Relaxed crystal structures

BaLaCo2O6 (P4/mmm), relaxed in r2SCAN+U:
{"group": "P4/mmm", "cell": {"a": 3.953, "c": 7.66}, "sites": [["La", "1a", 0, 0, 0], ["Ba", "1b", 0, 0, 0.5], ["Co", "2h", 0.5, 0.5, 0.2492], ["O", "1c", 0.5, 0.5, 0], ["O", "1d", 0.5, 0.5, 0.5], ["O", "4i", 0, 0.5, 0.2311]]}

Sr2CoFeO6 (P4/mmm), relaxed in r2SCAN+U:
{"group": "P4/mmm", "cell": {"a": 3.862, "c": 7.604}, "sites": [["Sr", "2h", 0.5, 0.5, 0.2434], ["Co", "1a", 0, 0, 0], ["Fe", "1b", 0, 0, 0.5], ["O", "2f", 0, 0.5, 0], ["O", "2e", 0, 0.5, 0.5], ["O", "2g", 0, 0, 0.2425]]}
